Relaxed structures from a DFT study of these cases:
- N on O's site with added F near the interface of amorphous Al2O3 on amorphous InGaZnO4
- N on O's site near the interface of amorphous Al2O3 on amorphous InGaZnO4

They can include metastable forms and reference structures, such as a clean host or a free molecule. Learned potentials proposed many of the starting structures, and made any amorphous part.

A periodic cell (Al52Ga20In20NO157Zn20, net moment 1 μB), relaxed in r2SCAN:
270
Lattice="11 0 0 0 11 0 0 0 25.6374" pbc="T T T"
O 7.585 9.47 0.233
Ga 8.325 3.73 0.264
O 0.301 9.909 0.259
In 2.592 3.949 0.492
Zn 6.945 0.24 0.682
Zn 3.559 0.536 0.694
O 5.737 7.166 0.676
O 9 5.326 0.993
Ga 5.711 5.281 1.079
In 3.606 7.505 1.097
O 1.413 7.709 1.138
In 9.426 9.082 1.06
O 5.858 3.226 1.183
In 10.981 6.136 1.16
O 3.861 5.37 1.351
O 3.072 2.208 1.637
O 9.111 2.658 1.567
Zn 0.019 2.884 1.631
O 3.369 9.795 1.6
O 0.424 0.96 1.753
Zn 1.489 9.62 1.865
O 0.929 4.472 2.197
O 5.855 0.298 2.362
O 9.623 7.516 2.542
O 8.819 10.585 2.48
Ga 5.846 2.126 2.594
Zn 8.446 5.791 2.808
O 6.415 5.543 2.897
Ga 10.398 0.275 3.106
O 4.324 7.673 3.112
Ga 2.834 2.036 3.433
Zn 8.922 2.82 3.467
O 0.407 9.691 3.517
In 4.311 9.869 3.49
O 1.06 6.726 3.699
O 7.202 2.111 3.846
O 4.596 2.687 3.877
Zn 4.926 4.704 3.942
Ga 1.302 4.887 4.001
Ga 10.709 7.944 3.998
O 2.922 0.357 4.109
O 9.342 4.577 4.12
In 7.411 10.927 4.156
Zn 2.875 7.135 4.294
In 6.064 7.314 4.345
O 1.628 3.017 4.38
O 6.078 9.37 4.428
O 10.121 1.453 4.49
O 3.173 5.198 4.589
Zn 1.641 10.197 5.021
O 2.999 8.852 5.135
O 7.92 6.885 5.189
Ga 5.625 2.389 5.527
O 8.785 10.063 5.517
O 6.069 4.21 5.556
Zn 0.167 2.909 5.704
In 8.173 4.859 5.753
O 10.6 8.028 5.791
O 6.498 0.856 5.917
O 0.795 4.939 5.933
O 5.023 6.833 6.14
In 2.77 4.097 6.422
In 9.792 0.523 6.54
O 4.08 2.34 6.598
In 8.681 8.268 6.706
O 0.885 10.787 6.707
Zn 0.27 6.539 6.883
O 9.767 2.591 7.037
In 3.877 8.317 6.976
Zn 2.705 0.95 7.142
O 1.497 2.579 7.23
O 4.128 10.413 7.347
Zn 5.664 5.446 7.386
O 1.761 7.742 7.626
N 7.526 4.494 7.667
In 6.326 10.843 7.7
O 7.01 8.832 7.848
Ga 0.857 9.362 7.915
O 4.014 4.539 8.034
O 9.619 6.699 8.011
O 8.389 0.447 8.144
In 8.065 2.568 8.484
O 6.037 1.907 8.639
Ga 4.373 2.738 8.577
O 10.134 9.256 8.568
In 0.201 3.107 8.821
O 3.303 1.2 9.133
Zn 8.354 5.561 9.08
O 4.198 8.34 9.088
O 5.943 6.093 9.281
Ga 3.866 10.243 9.264
O 1.96 9.815 9.378
O 10.909 1.171 9.546
O 9.367 3.873 9.636
Zn 2.236 7.649 9.624
In 6.3 8.166 9.721
Ga 9.933 7.804 9.845
O 5.675 10.427 9.849
O 1.678 3.934 10.005
In 9.346 10.93 10.004
Zn 1.61 0.577 10.112
O 8.223 7.107 10.299
O 4.514 3.436 10.396
Ga 4.686 5.297 10.362
O 0.486 6.984 10.377
Zn 6.095 1.306 10.564
O 8.045 1.531 10.567
O 3.2 6.425 10.767
Ga 2.85 3.036 11.205
O 9.723 9.287 11.188
In 1.183 5.372 11.584
O 2.173 1.419 11.708
In 9.166 2.855 11.716
O 3.377 9.373 11.825
O 5.428 5.939 12.031
Zn 7.533 6.289 12.019
Ga 4.215 7.519 11.986
O 5.881 8.501 11.976
O 5.204 1.236 12.243
O 10.935 3.701 12.222
O 8.089 4.525 12.396
Zn 4.998 10.341 12.383
O 2.817 4.27 12.536
O 10.11 1.075 12.727
Ga 0.928 1.268 13.038
Ga 9.789 8.912 12.987
O 8.292 7.74 13.237
Ga 2.276 9.131 13.315
Zn 4.341 4.898 13.44
O 0.542 8.283 13.396
O 3.246 7.365 13.511
O 0.588 5.615 13.632
Ga 5.918 2.035 13.696
O 7.775 2.179 13.766
Ga 6.692 8.453 13.778
O 1.516 10.76 13.913
O 5.858 3.838 14.028
Al 0.045 4 14.012
Al 7.739 4.057 14.059
O 6.242 10.205 14.069
O 0.986 2.536 14.321
O 9.478 9.927 14.493
Al 0.653 6.991 14.627
In 9.306 1.055 14.757
O 9.438 3.821 14.825
O 7.459 5.581 15.038
O 3.101 9.243 15.106
O 5.736 7.621 15.227
O 4.125 5.709 15.346
Al 3.64 7.52 15.325
O 5.322 1.457 15.39
O 10.203 7.235 15.578
O 1.969 6.785 15.741
Al 1.931 10.444 15.654
Al 6.187 10.936 15.675
O 3.071 3.41 15.831
Al 5.825 5.704 15.832
Al 8.646 6.494 16.037
Al 9.818 8.98 15.953
Al 1.401 2.529 16.073
O 0.666 4.271 16.115
Al 2.447 5.059 16.084
O 7.842 0.292 16.217
O 2.24 1.006 16.308
O 8.193 8.259 16.34
O 10.529 1.874 16.445
Al 4.596 2.773 16.417
O 0.429 9.681 16.37
Al 9.833 3.582 16.649
O 5.743 4.115 16.787
O 5.53 9.761 16.803
Al 6.523 8.233 16.932
O 8.076 2.805 17.221
O 8.932 5.149 17.188
O 3.96 7.672 17.292
O 6.658 6.408 17.367
Al 7.29 4.318 17.617
O 2.712 10.163 17.695
Al 7.912 1.15 17.765
Al 4.18 9.319 17.845
O 4.291 1.939 17.93
O 2.532 5.219 17.857
Al 2.627 1.056 18.145
O 1.535 2.582 18.067
Al 0.955 9.585 18.087
Al 2.736 6.883 18.334
O 10.313 3.514 18.496
O 6.493 0.543 18.645
Al 1.157 4.312 18.625
O 1.375 7.951 18.562
O 10.203 9.101 18.63
Al 10.888 1.798 18.658
O 6.763 8.514 18.715
O 0.87 0.213 18.842
O 9.325 0.823 18.766
O 0.123 5.75 18.903
Al 7.213 6.796 19.143
Al 9.464 5.045 19.216
O 7.473 4.735 19.329
O 8.947 6.83 19.345
Al 10.699 7.443 19.294
Al 5.119 1.518 19.467
O 4.558 9.35 19.632
Al 9.481 10.318 19.681
Al 6.389 9.978 19.787
O 3.338 0.89 19.892
O 3.466 6.749 19.947
O 1.892 4.246 20.337
O 5.959 6.394 20.346
O 0.452 1.923 20.462
O 5.987 2.805 20.455
O 7.991 10.191 20.527
Al 0.979 0.205 20.731
Al 4.852 7.769 20.74
Al 6.165 4.627 20.777
O 5.571 0.355 20.881
O 9.781 4.701 20.95
O 2.071 9.76 20.863
O 0.115 7.474 21.023
Al 3.762 10.476 20.95
Al 2.961 5.478 21.054
O 10.442 10.393 21.113
Al 1.323 3.005 21.474
O 6.206 8.778 21.47
O 4.391 4.582 21.638
Al 6.597 1.656 21.811
Al 0.072 5.775 21.821
Al 1.675 8.17 21.781
O 3.627 8.241 22.017
Al 7.599 9.609 22.146
O 8.267 2.325 22.238
O 1.845 6.28 22.163
O 7.199 4.849 22.297
Al 8.876 4.173 22.381
O 2.713 2.454 22.502
O 1.015 0.472 22.552
O 0.472 3.983 22.639
O 3.882 10.928 22.769
Al 4.158 3.375 22.916
Al 10.622 10.239 22.888
O 7.001 0.099 23.023
O 9.07 9.067 23.002
O 5.62 2.395 23.13
O 9.809 5.928 23.108
Al 2.487 0.856 23.317
O 0.785 8.858 23.29
O 5.043 6.434 23.629
Al 4.161 7.903 23.641
Al 6.596 5.75 23.708
Al 9.298 7.453 23.773
Al 5.361 10.822 23.754
Al 8.7 1.687 23.855
O 10.005 0.513 24.201
O 9.331 3.515 24.178
O 7.598 7.152 24.201
Al 0.115 3.93 24.326
O 5.376 9.116 24.266
O 4.077 3.483 24.687
O 2.853 8.039 24.783
O 2.165 0.529 24.979
Al 5.726 2.644 25.021
Al 1.069 8.397 25.023
O 6.704 4.587 25.088
O 5.206 0.809 25.241
O 7.511 1.945 25.174
O 1.021 5.138 25.216
O 10.288 7.666 25.24
Al 6.576 8.207 25.209
O 0.595 2.569 25.341
Al 0.457 0.738 25.513

A periodic cell (Al52Ga20In20NO157Zn20, net moment 1 μB), relaxed in r2SCAN:
270
Lattice="11 0 0 0 11 0 0 0 25.6374" pbc="T T T"
O 7.575 9.477 0.219
O 0.286 9.913 0.244
Ga 8.302 3.75 0.306
In 2.57 3.944 0.495
Zn 6.944 0.249 0.679
Zn 3.551 0.536 0.68
O 5.714 7.18 0.668
In 9.414 9.088 1.049
Ga 5.692 5.29 1.078
O 8.966 5.337 1.068
In 3.581 7.507 1.081
O 1.393 7.714 1.136
O 5.844 3.222 1.175
In 10.952 6.139 1.172
O 3.839 5.379 1.319
O 3.074 2.198 1.638
O 9.083 2.667 1.606
Zn 10.989 2.888 1.641
O 3.347 9.804 1.592
O 0.405 0.964 1.743
Zn 1.469 9.632 1.851
O 0.929 4.468 2.184
O 5.833 0.286 2.352
O 9.64 7.542 2.53
O 8.796 10.594 2.463
Ga 5.815 2.117 2.581
O 6.384 5.538 2.875
Zn 8.436 5.822 2.918
Ga 10.37 0.293 3.093
O 4.29 7.683 3.095
Ga 2.838 2.018 3.435
Zn 8.872 2.87 3.514
O 0.398 9.716 3.506
In 4.277 9.868 3.487
O 1.035 6.707 3.715
O 7.172 2.094 3.833
O 4.591 2.672 3.887
Zn 4.953 4.686 3.967
Ga 1.303 4.861 3.99
Ga 10.716 7.971 3.983
O 2.904 0.348 4.143
In 7.38 10.915 4.132
O 9.382 4.578 4.195
Zn 2.856 7.114 4.274
In 6.03 7.308 4.3
O 1.62 2.993 4.359
O 6.033 9.374 4.447
O 10.1 1.453 4.492
O 3.18 5.182 4.575
O 7.938 6.905 4.994
Zn 1.608 10.185 5.04
O 2.96 8.827 5.132
Ga 5.696 2.409 5.513
O 6.119 4.222 5.537
O 8.763 10.047 5.481
Zn 0.171 2.891 5.693
O 10.636 8.099 5.786
O 6.561 0.87 5.934
O 0.832 4.894 5.92
In 8.34 4.998 5.912
O 5.046 6.823 6.13
In 2.8 4.068 6.409
In 9.772 0.51 6.503
O 4.132 2.331 6.599
In 8.651 8.236 6.613
O 0.832 10.736 6.733
Zn 0.279 6.525 6.767
In 3.868 8.29 6.947
Zn 2.74 0.928 7.121
O 9.793 2.563 7.059
O 1.528 2.533 7.208
O 4.127 10.389 7.325
Zn 5.677 5.408 7.359
O 9.393 6.324 7.447
O 1.738 7.674 7.618
N 7.429 4.399 7.683
In 6.331 10.814 7.677
O 7.01 8.801 7.801
Ga 0.809 9.286 7.906
O 4.022 4.525 8.045
O 8.415 0.393 8.152
In 8.071 2.532 8.484
Ga 4.399 2.711 8.564
O 10.107 9.05 8.62
O 6.043 1.843 8.651
In 0.223 3.055 8.803
Zn 8.42 5.529 9.024
O 3.317 1.16 9.134
O 4.184 8.311 9.055
Ga 3.859 10.209 9.24
O 5.964 6.105 9.287
O 1.939 9.76 9.357
O 10.927 1.13 9.564
O 9.396 3.851 9.627
Zn 2.247 7.593 9.589
In 6.296 8.156 9.678
O 5.683 10.373 9.83
O 1.679 3.898 10.005
In 9.341 10.933 10.014
Zn 1.63 0.523 10.113
Ga 9.981 7.896 10.128
O 8.309 7.078 10.241
Ga 4.696 5.278 10.33
O 4.529 3.413 10.386
O 0.486 6.925 10.38
Zn 6.096 1.264 10.558
O 8.049 1.522 10.571
O 3.204 6.395 10.758
Ga 2.868 3.004 11.192
O 9.751 9.362 11.3
In 1.195 5.322 11.599
O 2.174 1.395 11.701
In 9.176 2.855 11.713
O 3.388 9.353 11.809
O 5.433 5.917 12.016
Zn 7.526 6.282 11.981
Ga 4.224 7.495 11.97
O 5.897 8.472 11.965
O 5.209 1.213 12.237
O 10.946 3.672 12.251
O 8.11 4.534 12.394
Zn 5.005 10.317 12.381
O 2.826 4.231 12.536
O 10.102 1.058 12.742
Ga 0.923 1.26 13.029
Ga 9.797 8.94 13.102
O 8.306 7.747 13.222
Ga 2.289 9.117 13.307
Zn 4.347 4.886 13.426
O 0.547 8.276 13.407
O 3.255 7.355 13.5
O 0.581 5.609 13.639
Ga 5.921 2.029 13.683
O 7.776 2.177 13.752
Ga 6.694 8.435 13.772
O 1.527 10.748 13.896
O 5.865 3.833 14.018
Al 0.055 3.989 14.046
Al 7.744 4.054 14.052
O 6.252 10.19 14.061
O 0.98 2.506 14.333
Al 0.651 6.985 14.641
O 9.49 9.936 14.596
In 9.306 1.069 14.773
O 9.433 3.797 14.835
O 7.467 5.579 15.031
O 3.122 9.24 15.094
O 5.738 7.608 15.22
O 4.127 5.699 15.337
Al 3.649 7.513 15.318
O 5.315 1.447 15.374
O 10.212 7.24 15.608
Al 1.95 10.443 15.635
O 1.978 6.782 15.739
Al 6.186 10.928 15.665
O 3.073 3.404 15.828
Al 5.828 5.691 15.821
Al 8.649 6.491 16.039
Al 1.408 2.521 16.077
O 0.667 4.267 16.085
Al 2.453 5.053 16.079
Al 9.834 8.978 16.065
O 7.827 0.31 16.216
O 2.25 0.998 16.307
Al 4.598 2.762 16.408
O 8.189 8.245 16.355
O 0.476 9.668 16.368
O 10.534 1.871 16.471
Al 9.824 3.576 16.659
O 5.746 4.102 16.773
O 5.535 9.751 16.794
Al 6.516 8.218 16.931
O 8.075 2.807 17.235
O 8.929 5.146 17.188
O 3.963 7.667 17.29
O 6.648 6.391 17.365
Al 7.282 4.322 17.619
O 2.736 10.168 17.705
Al 7.899 1.151 17.77
Al 4.195 9.312 17.849
O 4.298 1.938 17.927
O 2.525 5.215 17.853
Al 2.637 1.056 18.144
O 1.541 2.582 18.06
Al 0.991 9.588 18.08
Al 2.736 6.879 18.332
O 10.318 3.515 18.496
O 6.486 0.535 18.645
Al 10.884 1.791 18.636
Al 1.155 4.309 18.633
O 1.376 7.952 18.563
O 10.186 9.097 18.553
O 6.747 8.502 18.713
O 0.869 0.209 18.831
O 9.321 0.814 18.757
O 0.119 5.751 18.888
Al 7.205 6.788 19.144
Al 9.459 5.048 19.211
O 7.47 4.741 19.329
O 8.943 6.835 19.331
Al 10.696 7.442 19.273
Al 5.12 1.517 19.47
O 4.555 9.347 19.635
Al 9.479 10.302 19.655
Al 6.384 9.971 19.79
O 3.338 0.896 19.89
O 3.46 6.743 19.946
O 1.877 4.247 20.342
O 5.952 6.391 20.349
O 0.444 1.921 20.448
O 5.99 2.804 20.455
O 7.993 10.175 20.514
Al 0.973 0.205 20.718
Al 4.846 7.766 20.742
Al 6.157 4.625 20.785
O 5.568 0.355 20.88
O 9.773 4.709 20.942
O 2.069 9.763 20.853
Al 3.759 10.479 20.947
O 0.109 7.481 21.003
Al 2.951 5.477 21.056
O 10.445 10.371 21.086
Al 1.299 3.002 21.475
O 6.201 8.777 21.465
O 4.38 4.576 21.635
Al 6.597 1.658 21.82
Al 0.059 5.785 21.812
Al 1.666 8.175 21.773
O 3.615 8.24 22.012
Al 7.592 9.614 22.14
O 1.828 6.282 22.157
O 8.266 2.337 22.25
O 7.191 4.855 22.3
Al 8.875 4.191 22.388
O 1 0.474 22.536
O 2.695 2.458 22.499
O 0.441 3.978 22.64
O 3.869 10.932 22.762
Al 4.144 3.373 22.917
Al 10.611 10.242 22.874
O 6.986 0.1 23.012
O 9.062 9.076 22.995
O 5.612 2.401 23.129
O 9.79 5.939 23.092
Al 2.471 0.857 23.308
O 0.771 8.86 23.278
O 5.029 6.433 23.617
Al 4.147 7.902 23.638
Al 6.583 5.754 23.711
Al 5.349 10.823 23.748
Al 9.282 7.46 23.767
Al 8.705 1.719 23.872
O 10 0.528 24.192
O 9.315 3.539 24.202
O 7.583 7.16 24.197
Al 0.101 3.938 24.333
O 5.36 9.118 24.258
O 4.059 3.477 24.686
O 2.832 8.041 24.771
O 2.15 0.536 24.969
Al 5.714 2.644 25.022
Al 1.049 8.393 25.016
O 6.693 4.599 25.096
O 5.197 0.809 25.233
O 7.504 1.95 25.181
O 0.996 5.152 25.218
O 10.272 7.665 25.231
Al 6.56 8.215 25.206
O 0.585 2.578 25.346
Al 0.445 0.744 25.507

A periodic cell (Al52Ga20In20NO157Zn20, net moment 1 μB), relaxed in r2SCAN:
270
Lattice="11 0 0 0 11 0 0 0 25.6374" pbc="T T T"
O 7.559 9.46 0.235
O 0.289 9.899 0.246
Ga 8.29 3.745 0.278
In 2.544 3.914 0.461
Zn 6.93 0.244 0.66
Zn 3.531 0.534 0.679
O 5.73 7.148 0.711
In 3.561 7.479 1.045
In 9.412 9.082 1.038
Ga 5.645 5.23 1.068
O 8.939 5.321 1.08
O 1.39 7.691 1.104
O 5.809 3.182 1.158
In 10.934 6.134 1.155
O 3.798 5.364 1.252
O 9.081 2.62 1.532
Zn 10.981 2.871 1.63
O 3.312 9.808 1.579
O 3.081 2.202 1.653
O 0.405 0.949 1.75
Zn 1.443 9.559 1.881
O 0.918 4.454 2.163
O 5.826 0.294 2.348
O 9.704 7.547 2.496
O 8.8 10.594 2.456
Ga 5.796 2.125 2.597
O 6.291 5.401 2.876
Zn 8.439 5.841 2.912
Ga 10.388 0.244 3.097
O 4.202 7.685 3.052
Ga 2.811 2.031 3.442
Zn 8.856 2.792 3.42
In 4.238 9.873 3.464
O 0.389 9.673 3.572
O 1.065 6.734 3.69
O 7.154 2.094 3.857
O 4.592 2.671 3.935
Ga 1.305 4.875 3.942
Ga 10.694 7.911 4.039
O 2.886 0.356 4.124
O 9.396 4.474 4.12
Zn 4.947 4.647 4.056
In 5.976 7.284 4.094
In 7.334 10.891 4.083
Zn 2.854 7.121 4.336
O 1.616 2.997 4.399
O 6.007 9.335 4.38
O 10.118 1.425 4.489
O 3.189 5.188 4.597
O 7.898 6.825 4.637
O 2.962 8.861 5.136
Zn 1.617 10.226 5.071
O 8.714 9.99 5.423
Ga 5.605 2.341 5.583
Zn 10.956 3.043 5.677
O 6.161 4.143 5.812
In 8.234 4.766 5.776
O 0.763 4.93 5.786
O 10.438 7.85 5.848
O 6.446 0.777 5.903
O 5.069 6.918 6.032
In 9.67 0.538 6.408
In 2.638 4.008 6.358
In 8.367 8.11 6.384
O 3.992 2.311 6.59
O 9.19 2.811 6.708
O 0.749 10.759 6.735
Zn 0.356 6.484 6.904
In 3.934 8.397 6.938
Zn 2.556 0.996 7.198
O 1.23 2.598 7.228
Zn 5.5 5.524 7.3
N 8.228 6.138 7.354
O 4.049 10.469 7.38
O 1.809 7.812 7.638
In 6.269 10.873 7.731
O 6.921 8.872 7.789
O 3.902 4.555 7.95
Ga 0.836 9.37 7.996
O 8.453 0.376 8.116
O 10.773 5.521 8.429
O 6.099 2.064 8.514
In 8.145 2.439 8.544
Ga 4.35 2.804 8.519
O 10.194 9.121 8.802
In 0.225 3.511 8.916
O 3.271 1.336 9.114
Zn 8.903 5.627 9.068
O 4.24 8.359 9.081
O 5.992 5.985 9.162
Ga 3.812 10.267 9.297
O 1.932 9.978 9.402
O 10.79 1.432 9.55
Zn 2.321 7.536 9.557
In 6.381 8.041 9.625
O 9.151 3.791 9.693
O 5.589 10.59 9.837
Zn 1.522 0.813 10.002
In 9.427 10.935 10.005
O 1.841 3.958 10.1
O 8.431 7.131 10.31
Ga 10.12 7.974 10.304
O 4.637 3.415 10.372
Ga 4.814 5.272 10.388
Zn 6.036 1.439 10.536
O 8.01 1.418 10.603
O 0.69 7.148 10.669
O 3.332 6.403 10.751
Ga 2.984 3 11.245
O 9.816 9.458 11.427
O 2.178 1.425 11.693
In 9.15 2.803 11.723
In 1.364 5.395 11.667
O 3.447 9.369 11.822
Ga 4.301 7.561 11.947
O 5.98 8.526 11.881
O 5.562 5.971 12
Zn 7.673 6.295 12.013
O 10.921 3.776 12.122
O 5.191 1.299 12.254
Zn 5.083 10.378 12.297
O 8.162 4.528 12.431
O 2.955 4.245 12.572
O 10.157 1.139 12.808
Ga 0.99 1.291 13.075
Ga 9.859 8.973 13.206
O 8.364 7.77 13.266
Ga 2.33 9.117 13.305
Zn 4.436 4.981 13.451
O 3.341 7.336 13.482
O 0.598 8.275 13.495
Ga 5.944 2.072 13.701
O 0.674 5.583 13.722
Ga 6.735 8.461 13.749
O 7.807 2.196 13.784
Al 0.005 3.991 13.882
O 1.568 10.763 13.898
O 5.915 3.875 14.042
O 6.281 10.213 14.024
Al 7.789 4.073 14.086
O 1.02 2.624 14.324
Al 0.682 6.979 14.715
O 9.542 9.943 14.703
In 9.325 1.063 14.815
O 9.502 3.847 14.845
O 7.514 5.595 15.051
O 3.167 9.243 15.073
O 5.777 7.628 15.198
Al 3.71 7.526 15.314
O 5.332 1.46 15.371
O 4.181 5.713 15.362
Al 2.001 10.448 15.633
Al 6.199 10.935 15.64
O 10.255 7.236 15.694
O 3.1 3.417 15.841
Al 5.878 5.686 15.838
O 2.043 6.79 15.767
Al 1.426 2.542 16.093
Al 2.52 5.068 16.116
Al 8.676 6.5 16.083
O 7.826 0.31 16.218
Al 9.881 8.98 16.202
O 2.277 1.015 16.289
O 10.567 1.878 16.436
Al 4.62 2.766 16.417
O 0.731 4.273 16.385
O 8.213 8.246 16.38
O 0.557 9.656 16.368
Al 9.876 3.582 16.678
O 5.778 4.097 16.783
O 5.562 9.764 16.777
Al 6.537 8.228 16.926
O 8.1 2.787 17.221
O 8.939 5.129 17.209
O 4.011 7.691 17.294
O 6.665 6.403 17.366
Al 7.31 4.289 17.633
O 2.784 10.188 17.698
Al 7.91 1.14 17.773
O 4.323 1.937 17.929
O 2.628 5.229 17.884
Al 4.242 9.332 17.855
Al 2.667 1.06 18.143
O 1.56 2.537 18.097
Al 1.054 9.588 18.071
Al 2.785 6.898 18.333
O 10.179 9.079 18.446
O 10.306 3.481 18.523
Al 1.152 4.321 18.485
O 1.405 7.955 18.567
O 6.501 0.529 18.655
O 9.343 0.789 18.737
Al 10.908 1.782 18.681
O 6.755 8.508 18.712
O 0.878 0.178 18.845
O 0.118 5.751 18.824
Al 7.215 6.788 19.141
Al 9.475 5.039 19.203
Al 10.714 7.424 19.238
O 7.475 4.734 19.334
O 8.954 6.836 19.325
Al 5.134 1.511 19.475
O 4.575 9.351 19.641
Al 9.496 10.269 19.622
Al 6.401 9.97 19.796
O 3.363 0.886 19.889
O 3.478 6.762 19.955
O 1.846 4.261 20.293
O 5.967 6.39 20.35
O 0.438 1.883 20.473
O 6 2.8 20.452
O 8.018 10.16 20.506
Al 0.981 0.172 20.724
Al 4.861 7.763 20.747
Al 6.161 4.622 20.778
O 2.091 9.745 20.846
O 5.589 0.349 20.887
O 9.781 4.707 20.932
Al 3.773 10.471 20.949
Al 2.943 5.462 21.016
O 0.128 7.463 20.969
O 10.463 10.308 21.057
Al 1.3 3.018 21.431
O 6.215 8.774 21.47
O 4.374 4.567 21.614
Al 6.602 1.655 21.816
Al 0.07 5.774 21.797
Al 1.682 8.155 21.759
O 3.633 8.238 22.013
O 1.84 6.269 22.144
Al 7.605 9.61 22.136
O 8.27 2.326 22.239
O 7.193 4.844 22.298
Al 8.879 4.185 22.374
O 0.999 0.423 22.538
O 2.684 2.442 22.464
O 0.445 3.967 22.625
O 3.874 10.925 22.76
Al 4.133 3.357 22.891
Al 10.613 10.209 22.86
O 6.997 0.089 23.018
O 9.065 9.06 22.991
O 5.606 2.392 23.114
O 9.793 5.929 23.077
Al 2.467 0.848 23.295
O 0.767 8.825 23.263
O 5.028 6.416 23.639
Al 4.153 7.889 23.634
Al 6.582 5.734 23.712
Al 5.353 10.798 23.744
Al 9.278 7.443 23.759
Al 8.697 1.694 23.861
O 9.997 0.51 24.185
O 9.31 3.528 24.191
O 7.583 7.138 24.205
Al 0.093 3.921 24.315
O 5.365 9.095 24.267
O 4.038 3.444 24.662
O 2.83 8.04 24.751
O 2.147 0.539 24.959
Al 5.696 2.615 25.003
Al 1.045 8.38 25.002
O 6.677 4.572 25.09
O 5.185 0.786 25.224
O 7.487 1.934 25.158
O 0.97 5.141 25.203
O 10.264 7.656 25.22
Al 6.556 8.183 25.224
O 0.587 2.566 25.34
Al 0.443 0.725 25.504
